Relaxed structures: amorphous Sn75W15In10 oxide

A learned potential made each cell by melting and quenching, and DFT then relaxed it at 0 K.

A cell of the glass, with its volume free (In4O69Sn24W5), relaxed in r2SCAN+rVV10:
102
Lattice="10.914 0 0 0 10.914 0 0 0 10.914" pbc="T T T"
O 9.942 0.869 0.305
O 7.793 4.025 0.284
W 8.565 10.379 0.345
O 4.603 10.858 0.29
Sn 1.129 1.072 0.544
O 10.748 4.905 0.548
O 7.302 9.061 0.598
O 1.474 10.041 0.696
In 9.602 3.09 0.776
O 4.713 8.242 0.783
O 5.548 2.249 0.974
Sn 5.977 4.197 1.407
Sn 0.334 6.57 1.5
O 2.335 7.44 1.542
O 2.902 1.621 1.668
O 0.608 2.606 1.673
O 6.526 6.398 1.942
Sn 2.361 3.6 1.973
O 4.101 4.777 1.965
Sn 6.21 8.504 2.227
O 8.786 10.47 2.166
Sn 4.616 0.767 2.304
O 10.746 8.296 2.387
Sn 1.734 9.158 2.462
O 1.53 5.331 2.706
O 9.594 5.842 2.664
O 9.165 2.42 2.811
O 6.005 10.407 2.8
O 7.217 4.282 2.986
Sn 3.332 6.37 3.049
W 7.916 5.958 3.198
O 7.932 7.961 3.24
O 3.293 10.236 3.324
O 0.578 10.547 3.337
O 5.12 2.444 3.462
O 4.761 7.848 3.577
Sn 9.675 9.561 3.682
O 2.732 3.529 4.031
O 2.126 7.794 4.119
W 9.38 2.355 4.548
O 4.351 5.355 4.513
O 0.44 2.517 4.745
O 9.912 0.504 4.984
In 1.454 0.621 4.957
W 4.468 3.097 5.049
O 7.744 6.078 4.988
Sn 3.731 8.976 4.996
O 7.671 2.043 5.079
O 9.434 4.103 5.109
O 8.078 9.742 5.108
O 3.417 1.461 5.167
O 10.225 8.339 5.237
Sn 1.546 3.956 5.658
O 5.95 4.091 5.755
O 0.644 5.779 5.873
Sn 8.174 7.868 5.856
O 1.979 9.656 5.915
Sn 1.135 7.773 6.121
Sn 4.943 6.028 6.305
O 3.378 7.384 6.344
O 6.152 7.737 6.319
O 4.699 10.138 6.271
O 5.225 2.025 6.494
O 3.35 3.984 6.491
Sn 8.942 10.809 6.744
Sn 9.827 4.916 6.928
O 1.694 1.387 6.953
Sn 7.112 2.583 6.987
O 9.286 1.979 7.06
O 9.129 6.754 7.138
In 3.657 0.92 7.343
O 7.137 0.478 7.374
O 0.464 3.638 7.355
Sn 6.158 9.575 7.496
O 8.001 4.344 7.572
O 8.142 9.038 7.629
O 0.392 8.068 8
O 10.479 10.698 7.977
O 5.311 5.34 8.127
Sn 0.17 1.693 8.199
O 2.343 5.437 8.678
O 4.965 10.793 8.814
O 10.175 5.396 8.863
O 6.649 2.821 8.97
O 3.97 2.349 9.08
Sn 9.602 7.35 9.097
O 5.644 8.412 9.081
Sn 3.875 4.354 9.255
Sn 7.142 4.882 9.37
O 1.468 0.644 9.539
O 2.928 8.878 9.533
In 0.855 9.436 9.551
O 10.849 2.849 9.83
Sn 0.86 4.676 9.754
O 7.861 6.674 9.76
Sn 5.585 1.48 10.025
O 9.549 9.326 10.118
W 4.497 9.228 10.22
O 7.398 0.571 10.441
O 5.401 4.84 10.507
O 0.233 7.364 10.519
O 2.479 3.957 10.844

A cell of the glass, with its volume free (In4O69Sn24W5), relaxed in r2SCAN+rVV10:
102
Lattice="10.9161 0 0 0 10.9161 0 0 0 10.9161" pbc="T T T"
Sn 8.039 8.557 0.288
O 1.68 7.542 0.502
O 10.049 8.286 0.642
O 2.828 5.289 0.728
In 4.301 9.752 0.739
Sn 3.889 3.587 0.863
O 7.42 6.654 0.93
O 6.362 9.374 0.932
Sn 1.024 0.802 1.128
O 8.453 3.859 1.142
O 5.021 1.865 1.184
O 5.682 4.591 1.193
O 10.436 2.146 1.26
O 10.843 4.942 1.266
O 4.353 7.616 1.31
Sn 6.838 2.67 1.386
O 2.863 0.265 1.573
O 7.641 0.84 1.674
Sn 1.404 6.071 1.984
Sn 5.826 6.641 2.258
O 8.364 8.861 2.337
O 10.493 10.782 2.259
In 9.077 5.436 2.398
O 3.476 3.155 2.749
O 4.806 10.155 2.732
Sn 10.328 8.866 2.775
Sn 9.149 1.359 2.885
Sn 3.996 1.08 3.008
Sn 6.766 9.974 2.954
O 1.344 1.887 3.143
O 10.556 6.839 3.057
O 7.149 5.412 3.175
O 7.802 2.911 3.351
O 1.319 8.989 3.529
O 4.46 6.025 3.565
O 1.789 5.303 3.759
O 6.262 8.026 3.753
O 5.684 1.205 4.014
O 8.106 0.015 4.182
Sn 3.494 4.427 4.405
O 2.79 0.194 4.541
O 10.236 1.383 4.546
O 5.456 3.723 4.599
O 9.118 4.963 4.674
W 7.337 4.285 4.794
O 3.628 8.385 4.773
O 9.723 8.804 4.755
W 1.347 1.478 4.857
O 3.162 2.511 5.229
Sn 5.115 7.081 5.213
In 10.235 6.779 5.33
W 2.104 9.144 5.269
Sn 9.506 10.61 5.635
O 6.675 5.699 5.702
O 0.736 10.725 5.657
Sn 5.207 1.921 5.789
O 0.797 2.871 5.941
O 1.124 7.78 5.922
O 7.368 2.869 6.029
O 3.896 5.627 6.085
O 5.209 0.152 6.6
O 8.651 7.158 6.828
O 10.819 5.403 6.906
O 5.497 8.045 6.901
O 2.764 9.603 6.982
O 9.729 1.081 7.116
O 8.354 10.005 7.199
O 5.2 3.01 7.5
Sn 10.689 2.753 7.647
O 9.023 3.826 7.814
Sn 7.255 8.432 7.751
O 2.622 3.884 7.868
In 4.605 5.066 8.016
Sn 4.426 9.939 8.04
Sn 7.149 3.035 8.147
Sn 1.384 5.533 8.196
O 1.377 1.636 8.276
O 6.87 5.094 8.323
Sn 9.209 5.935 8.274
O 7.449 1.121 8.518
O 2.984 6.511 8.639
O 10.411 9.853 8.684
W 9.052 0.247 8.852
O 3.849 0.881 9.001
O 0.122 6.954 9.015
O 6.12 9.523 8.97
W 2.825 2.33 9.095
O 0.425 4.018 9.262
O 8.09 7.567 9.377
O 9.875 1.807 9.546
O 4.088 3.635 9.8
O 5.217 6.217 9.833
O 3.584 8.994 9.836
O 8.966 5.205 10.092
Sn 0.42 8.677 10.087
O 6.885 3.192 10.205
O 8.48 10.348 10.333
Sn 6.89 5.243 10.409
Sn 3.509 7.019 10.522
O 1.188 10.389 10.634
Sn 10.072 3.621 10.833
O 2.167 2.333 10.858
